Relaxed structures from a DFT study of the ligand transfer F* + SiCl4 → Cl* + SiFCl3, which hands Cl to a top Hf atom (originally bonded to 5 F and 1 O) on amorphous HfO2 with 6.7 F per nm²

They can include metastable forms and reference structures, such as a clean host or a free molecule. Learned potentials proposed many of the starting structures, and made any amorphous part.

A slab (Cl4F8H6Hf28O55Si), relaxed in r2SCAN+rVV10 with the first 49 atoms held:
102
Lattice="11.0452 0 0 -0.3012 10.8186 0 0 0 30" pbc="T T F"
H 3.936 6.808 6
O 4.147 7.473 6.655
H 0.503 1.544 7.021
H 2.618 3.776 7.005
O 1.034 0.885 7.479
O 1.971 3.436 7.627
H 6.892 8.544 7.691
O 1.544 9.102 7.87
O 9.528 8.735 8.066
Hf 3.057 7.979 8.209
H 4.377 10.627 8.22
O 2.018 6.307 8.3
O 4.565 9.685 8.312
O 6.901 8.257 8.61
Hf -0.088 9.996 8.559
O 10.165 4.413 8.75
Hf 2.333 1.742 8.914
O 4.261 1.958 8.916
Hf 1.026 4.792 8.981
H 6.879 6.044 8.958
O 9.872 0.572 9.287
O 6.962 5.309 9.578
O 7.571 2.533 9.751
Hf 8.725 8.243 9.782
O 1.72 0.124 9.932
Hf 5.617 9.168 10.042
O 1.548 3.061 10.13
Hf 8.717 4.309 10.109
O 3.958 7.954 10.117
Hf 5.618 2.347 10.356
O 9.403 6.454 10.389
O 10.53 9.066 10.431
O 5.564 0.263 10.567
Hf 8.797 1.012 10.78
O 7.66 9.826 10.836
O 0.983 5.385 10.872
O 5.046 4.194 10.951
O 6.887 7.56 10.973
O 9.74 2.813 11.216
Hf 6.206 5.764 11.69
O 1.466 8.172 11.661
Hf 0.733 10.249 11.7
Hf -0.152 6.857 11.828
Hf 0.517 3.438 11.92
O 7.726 4.499 11.956
O 4.279 2.079 12.061
O 6.846 1.814 12.203
Hf 3.387 7.977 12.179
O 5.192 9.052 12.168
O 9.952 0.184 12.263
O 0.979 1.5 12.356
O 4.182 6.146 12.361
Hf 5.163 0.32 12.649
O 10.297 5.042 12.613
O 2.77 10.192 12.579
Hf 7.392 8.706 12.742
Hf 4.036 3.959 12.815
O 9.409 8.121 12.819
O 2.048 4.096 13.19
O 6.871 6.836 13.386
O 6.708 10.458 13.515
Hf 7.389 3.179 13.609
O 5.776 4.397 13.654
O 0.415 9.898 13.732
O 0.404 6.853 13.933
Hf 10.738 1.066 13.996
O 2.969 8.094 14.236
O 8.805 1.782 14.311
O -0.042 3.146 14.258
O 4.428 0.142 14.542
O 3.795 2.734 14.543
Hf 10.301 5.128 14.599
O 8.311 4.733 14.766
Hf 10.129 8.617 14.772
Hf 2.226 10.114 14.754
O 7.871 8.667 14.921
O 1.533 1.185 15.039
O 6.422 1.9 15.011
Hf 1.922 3.305 15.131
Hf 7.803 0.229 15.186
Hf 7.5 6.608 15.244
O 3.305 5.187 15.367
Hf 1.9 6.859 15.403
O 9.525 10.518 15.355
O 9.492 6.822 15.623
F 5.474 7.133 15.723
Hf 4.639 1.609 15.922
O 0.845 5.023 15.853
O 0.949 8.613 15.869
F 3.345 0.015 16.639
F 6.062 10.793 16.611
F 5.252 3.596 16.669
Hf 4.638 5.532 16.755
F 2.899 2.661 16.878
F 6.789 5.635 16.949
F 3.172 7.071 17.054
Cl 8.398 2.044 17.654
F 4.256 5.268 18.598
Cl 5.296 1.575 18.905
Si 7.295 1.252 19.188
Cl 7.393 10.108 19.369
Cl 7.818 2.225 20.871

A slab (Cl4F8H6Hf28O55Si), relaxed in r2SCAN+rVV10 with the first 49 atoms held:
102
Lattice="11.0452 0 0 -0.3012 10.8186 0 0 0 30" pbc="T T F"
H 3.936 6.808 6
O 4.147 7.473 6.655
H 0.503 1.544 7.021
H 2.618 3.776 7.005
O 1.034 0.885 7.479
O 1.971 3.436 7.627
H 6.892 8.544 7.691
O 1.544 9.102 7.87
O 9.528 8.735 8.066
Hf 3.057 7.979 8.209
H 4.377 10.627 8.22
O 2.018 6.307 8.3
O 4.565 9.685 8.312
O 6.901 8.257 8.61
Hf -0.088 9.996 8.559
O 10.165 4.413 8.75
Hf 2.333 1.742 8.914
O 4.261 1.958 8.916
Hf 1.026 4.792 8.981
H 6.879 6.044 8.958
O 9.872 0.572 9.287
O 6.962 5.309 9.578
O 7.571 2.533 9.751
Hf 8.725 8.243 9.782
O 1.72 0.124 9.932
Hf 5.617 9.168 10.042
O 1.548 3.061 10.13
Hf 8.717 4.309 10.109
O 3.958 7.954 10.117
Hf 5.618 2.347 10.356
O 9.403 6.454 10.389
O 10.53 9.066 10.431
O 5.564 0.263 10.567
Hf 8.797 1.012 10.78
O 7.66 9.826 10.836
O 0.983 5.385 10.872
O 5.046 4.194 10.951
O 6.887 7.56 10.973
O 9.74 2.813 11.216
Hf 6.206 5.764 11.69
O 1.466 8.172 11.661
Hf 0.733 10.249 11.7
Hf -0.152 6.857 11.828
Hf 0.517 3.438 11.92
O 7.726 4.499 11.956
O 4.279 2.079 12.061
O 6.846 1.814 12.203
Hf 3.387 7.977 12.179
O 5.192 9.052 12.168
O 9.964 0.18 12.252
O 0.982 1.5 12.355
O 4.18 6.146 12.36
Hf 5.167 0.323 12.649
O 10.3 5.041 12.616
O 2.77 10.192 12.584
Hf 4.037 3.959 12.816
O 9.404 8.119 12.822
Hf 7.387 8.706 12.753
O 2.05 4.093 13.193
O 6.862 6.836 13.389
O 6.701 10.457 13.543
Hf 7.394 3.187 13.598
O 5.777 4.404 13.652
O 0.414 9.891 13.734
O 0.403 6.855 13.936
Hf 10.737 1.06 13.99
O 2.975 8.089 14.236
O 8.798 1.771 14.273
O -0.041 3.139 14.263
O 4.441 0.131 14.546
O 3.804 2.731 14.544
Hf 10.306 5.125 14.603
O 8.316 4.73 14.754
Hf 10.12 8.609 14.772
Hf 2.228 10.111 14.752
O 7.865 8.65 14.93
O 1.536 1.175 15.032
O 6.425 1.933 14.997
Hf 1.924 3.298 15.132
Hf 7.792 0.268 15.202
Hf 7.493 6.593 15.246
O 9.506 10.515 15.337
O 3.32 5.16 15.382
Hf 1.911 6.856 15.407
O 9.489 6.812 15.627
O 0.86 5.025 15.846
F 5.478 7.108 15.767
Hf 4.642 1.603 15.921
O 0.954 8.609 15.873
F 3.353 0.008 16.641
F 6.366 0.163 16.7
F 5.229 3.51 16.8
Hf 4.639 5.485 16.783
F 2.886 2.625 16.871
F 6.782 5.553 16.921
F 3.182 7.051 17.053
Cl 8.866 2.328 17.414
Cl 0.294 0.266 18.236
F 4.201 5.262 18.614
Si 10.293 1.873 18.829
Cl 0.451 3.481 18.986
Cl 9.346 1.51 20.571

A slab (Cl4F8H6Hf28O55Si), relaxed in r2SCAN+rVV10 with the first 49 atoms held:
102
Lattice="11.0452 0 0 -0.3012 10.8186 0 0 0 30" pbc="T T F"
H 3.936 6.808 6
O 4.147 7.473 6.655
H 0.503 1.544 7.021
H 2.618 3.776 7.005
O 1.034 0.885 7.479
O 1.971 3.436 7.627
H 6.892 8.544 7.691
O 1.544 9.102 7.87
O 9.528 8.735 8.066
Hf 3.057 7.979 8.209
H 4.377 10.627 8.22
O 2.018 6.307 8.3
O 4.565 9.685 8.312
O 6.901 8.257 8.61
Hf -0.088 9.996 8.559
O 10.165 4.413 8.75
Hf 2.333 1.742 8.914
O 4.261 1.958 8.916
Hf 1.026 4.792 8.981
H 6.879 6.044 8.958
O 9.872 0.572 9.287
O 6.962 5.309 9.578
O 7.571 2.533 9.751
Hf 8.725 8.243 9.782
O 1.72 0.124 9.932
Hf 5.617 9.168 10.042
O 1.548 3.061 10.13
Hf 8.717 4.309 10.109
O 3.958 7.954 10.117
Hf 5.618 2.347 10.356
O 9.403 6.454 10.389
O 10.53 9.066 10.431
O 5.564 0.263 10.567
Hf 8.797 1.012 10.78
O 7.66 9.826 10.836
O 0.983 5.385 10.872
O 5.046 4.194 10.951
O 6.887 7.56 10.973
O 9.74 2.813 11.216
Hf 6.206 5.764 11.69
O 1.466 8.172 11.661
Hf 0.733 10.249 11.7
Hf -0.152 6.857 11.828
Hf 0.517 3.438 11.92
O 7.726 4.499 11.956
O 4.279 2.079 12.061
O 6.846 1.814 12.203
Hf 3.387 7.977 12.179
O 5.192 9.052 12.168
O 9.943 0.186 12.272
O 0.975 1.493 12.353
O 4.18 6.145 12.359
O 10.3 5.043 12.618
O 2.768 10.195 12.585
Hf 5.161 0.323 12.651
Hf 7.389 8.705 12.744
Hf 4.038 3.961 12.814
O 9.404 8.12 12.821
O 2.054 4.094 13.187
O 6.85 6.842 13.388
O 6.706 10.46 13.517
Hf 7.39 3.181 13.604
O 5.776 4.398 13.657
O 0.411 9.893 13.734
O 0.402 6.852 13.937
Hf 10.736 1.061 14.001
O -0.034 3.142 14.238
O 2.978 8.088 14.235
O 8.802 1.785 14.344
O 3.799 2.72 14.535
O 4.448 0.108 14.553
Hf 10.3 5.121 14.607
O 8.303 4.748 14.726
Hf 10.123 8.611 14.773
Hf 2.226 10.106 14.758
O 7.858 8.665 14.924
O 1.535 1.175 15.034
O 6.408 1.907 14.974
Hf 1.922 3.297 15.125
Hf 7.788 0.234 15.187
Hf 7.488 6.595 15.24
O 3.328 5.155 15.372
Hf 1.913 6.853 15.403
O 9.512 10.514 15.359
O 9.481 6.817 15.614
O 0.869 5.029 15.838
F 5.475 7.111 15.774
Hf 4.638 1.602 15.911
O 0.957 8.605 15.867
F 3.356 0.014 16.642
F 6.437 0.177 16.731
F 5.237 3.506 16.783
Hf 4.64 5.479 16.779
F 2.893 2.631 16.862
F 6.784 5.549 16.914
F 3.174 7.033 17.059
Cl 9.586 3.189 17.313
F 4.21 5.236 18.612
Cl 9.865 6.134 18.8
Si 10.26 4.164 18.989
Cl 1.193 3.88 19.185
Cl 9.264 3.407 20.57
